Relaxed structures from a DFT study of the aqueous equilibrium [CeF2(H2O)6]⁺ ⇌ [CeF2(OH)(H2O)3] + 2 H2O + H⁺

They can include metastable forms and fragments. Learned potentials proposed many of the starting structures.

A dissolved species with 12 outer waters (1 Ce, 2 F, 35 H and 18 O atoms, doublet), relaxed in B3LYP-D4 in a continuum of water:
56
pbc="F F F"
Ce -1.083 -1.58 0.552
F 0.435 -3.139 1.267
F -2.693 -3.117 0.746
O -0.815 -0.736 2.72
O 0.898 -1.501 -1.271
O -2.175 -1.321 -1.89
O -3.188 0.012 0.953
O 1.714 -0.128 2.687
O -0.305 0.932 -0.017
H -1.367 0.011 2.988
H 1.639 -1.026 -0.801
H 0.626 -0.911 -1.991
H -1.77 -0.535 -2.32
H -1.976 -2.106 -2.464
H -2.917 0.954 0.999
H -3.817 -0.053 0.199
H 2.151 -0.987 2.885
H 0.717 -0.332 2.719
H -0.934 1.584 0.389
H 0.586 1.196 0.26
O -4.707 -0.498 -1.311
H -4.917 0.267 -1.868
H -3.848 -0.842 -1.659
O -2.668 3.303 -1.724
H -2.117 2.599 -2.138
H -2.326 4.135 -2.083
O 4.563 -2.228 0.656
H 4.042 -1.427 0.405
H 5.395 -1.886 1.015
O 2.772 -0.226 0.148
H 2.348 -0.172 1.043
H 2.871 0.717 -0.126
O 1.971 2.552 2.377
H 1.944 1.582 2.58
H 2.606 2.932 3.003
O -2.186 2.621 0.913
H -1.609 3.216 1.451
H -2.351 3.05 0.041
O -1.102 1.138 -2.579
H -0.643 1.099 -1.701
H -0.407 1.283 -3.239
O 2.647 -2.773 2.687
H 1.835 -2.959 2.152
H 3.362 -2.666 2.023
O -0.417 3.966 2.497
H -0.18 4.866 2.227
H 0.429 3.458 2.458
O 0.861 -4.062 -2.224
H 1.573 -4.205 -2.866
H 1.006 -3.15 -1.873
O -1.617 -3.581 -3.288
H -1.544 -3.47 -4.248
H -0.703 -3.812 -2.983
O 2.814 2.51 -0.252
H 2.076 2.81 -0.804
H 2.505 2.633 0.678

A dissolved species with 12 outer waters (1 Ce, 2 F, 35 H and 18 O atoms, doublet), relaxed in B3LYP-D4 in a continuum of water:
56
pbc="F F F"
Ce -0.661 -0.557 -0.248
F -0.227 -2.687 0.403
F -1.259 -1.451 -2.351
O -1.431 -0.05 1.999
O 1.588 -0.897 -1.472
O -2.532 1.096 -1.371
O -3.112 -1.615 0.181
O 1.477 0.039 1.365
O 0.328 1.824 -1.027
H -2.221 -0.594 2.133
H 2.43 -1.33 -1.179
H 1.51 -0.994 -2.445
H -2.316 2.025 -1.123
H -2.522 1.068 -2.34
H -3.723 -0.867 0.362
H -3.435 -2.022 -0.655
H 2.062 -0.709 1.653
H 1.053 0.354 2.178
H -0.257 2.539 -0.689
H 1.234 2.009 -0.689
O 3.007 -2.09 2.1
H 2.231 -2.629 2.425
H 3.597 -1.977 2.86
O 0.706 -3.265 2.803
H 0.367 -2.515 3.35
H 0.309 -3.106 1.909
O -3.557 -2.681 -2.344
H -2.688 -2.222 -2.484
H -4.196 -2.189 -2.881
O 0.658 -0.905 -4.113
H 0.605 0.078 -4.111
H -0.124 -1.172 -3.574
O 5.121 0.561 -0.708
H 4.367 1.125 -0.409
H 5.832 0.732 -0.072
O 0.36 1.856 -3.783
H 1.105 2.409 -4.06
H 0.371 1.886 -2.795
O -4.596 0.797 0.48
H -4.071 0.962 -0.332
H -4.101 1.309 1.155
O -0.229 -1.019 4.149
H 0.516 -0.443 4.379
H -0.659 -0.59 3.343
O 2.869 1.954 0.09
H 3.046 2.72 0.657
H 2.442 1.277 0.678
O 3.916 -1.931 -0.531
H 4.426 -1.087 -0.551
H 3.664 -2.054 0.41
O -2.676 2.218 2.028
H -2.13 1.355 2.078
H -2.687 2.594 2.92
O -1.714 3.413 -0.166
H -2.074 3.117 0.714
H -1.999 4.329 -0.299
